Relaxed surfaces of MgRh3 (Imm2)

Miller indices refer to the conventional cell with roughly a = 2.8 Å, b = 8.7 Å, c = 4.7 Å. A slab's termination, or an adsorbate's site, needn't be the most stable one. Unless it was free, the lattice is the bulk crystal's, which may come from another functional.

A (010) slab (2 Mg and 6 Rh atoms), relaxed in r2SCAN with the first 4 atoms held:
8
Lattice="2.752 0 0 0 4.7159 0 0 0 20.9044" pbc="T T F"
Mg 1.376 2.439 5.778
Rh 0 0.125 5.985
Rh 0 1.551 8.132
Rh 1.376 3.909 8.061
Rh 1.376 2.368 10.25
Mg 0 4.676 10.298
Rh 0 1.543 12.361
Rh 1.376 3.852 12.433

A (010) slab with H added as an adsorbate (1 H, 4 Mg and 12 Rh atoms), relaxed in r2SCAN with the first 8 atoms held:
17
Lattice="2.752 4.7159 0 -2.752 4.7159 0 0 0 20.9044" pbc="T T F"
Rh 0 1.579 6.039
Rh -1.376 3.901 5.97
Rh 1.376 3.901 5.97
Rh 0 6.295 6.039
Rh -1.376 2.418 8.132
Rh 1.376 2.418 8.132
Mg 0 4.715 8.132
Mg 0 9.431 8.132
Rh -0.002 1.626 10.25
Rh 0.002 6.342 10.25
Rh -1.376 3.95 10.35
Rh 1.376 3.959 10.352
Rh -0.014 0.186 12.441
Rh 0.014 4.902 12.441
Mg -1.376 2.508 12.627
Mg 1.376 2.482 12.595
H -1.376 5.166 13.505

A (010) slab with H added as an adsorbate (1 H, 4 Mg and 12 Rh atoms), relaxed in r2SCAN with the first 8 atoms held:
17
Lattice="2.752 4.7159 0 -2.752 4.7159 0 0 0 20.9044" pbc="T T F"
Mg -1.376 2.439 5.778
Mg 1.376 2.439 5.778
Rh 0 0.125 5.985
Rh 0 4.841 5.985
Rh 0 1.551 8.132
Rh -1.376 3.909 8.061
Rh 1.376 3.909 8.061
Rh 0 6.267 8.132
Rh 1.376 2.358 10.231
Rh -1.376 2.362 10.251
Mg 0.001 4.668 10.308
Mg -0.001 9.384 10.308
Rh 0.017 1.55 12.372
Rh -1.376 3.85 12.43
Rh -0.017 6.266 12.372
Rh 1.376 3.817 12.45
H 1.376 5.476 13.26

A (010) slab with H added as an adsorbate (1 H, 4 Mg and 12 Rh atoms), relaxed in r2SCAN with the first 8 atoms held:
17
Lattice="2.752 4.7159 0 -2.752 4.7159 0 0 0 20.9044" pbc="T T F"
Mg -1.376 2.439 5.778
Mg 1.376 2.439 5.778
Rh 0 0.125 5.985
Rh 0 4.841 5.985
Rh 0 1.551 8.132
Rh -1.376 3.909 8.061
Rh 1.376 3.909 8.061
Rh 0 6.267 8.132
Rh -1.372 2.361 10.244
Rh 1.372 2.361 10.244
Mg 0 4.67 10.288
Mg 0 9.385 10.329
Rh 0 6.259 12.341
Rh 0 1.574 12.389
Rh -1.331 3.838 12.457
Rh 1.331 3.838 12.457
H 0 9.405 13.234

A (010) slab with H added as an adsorbate (1 H, 4 Mg and 12 Rh atoms), relaxed in r2SCAN with the first 8 atoms held:
17
Lattice="2.752 4.7159 0 -2.752 4.7159 0 0 0 20.9044" pbc="T T F"
Rh 0 1.579 6.039
Rh -1.376 3.901 5.97
Rh 1.376 3.901 5.97
Rh 0 6.295 6.039
Rh -1.376 2.418 8.132
Rh 1.376 2.418 8.132
Mg 0 4.715 8.132
Mg 0 9.431 8.132
Rh 0 1.623 10.244
Rh 0 6.331 10.258
Rh -1.36 3.941 10.362
Rh 1.36 3.941 10.362
Rh 0 0.239 12.417
Rh 0 4.921 12.419
Mg -1.381 2.517 12.644
Mg 1.381 2.517 12.644
H 0 1.189 13.743
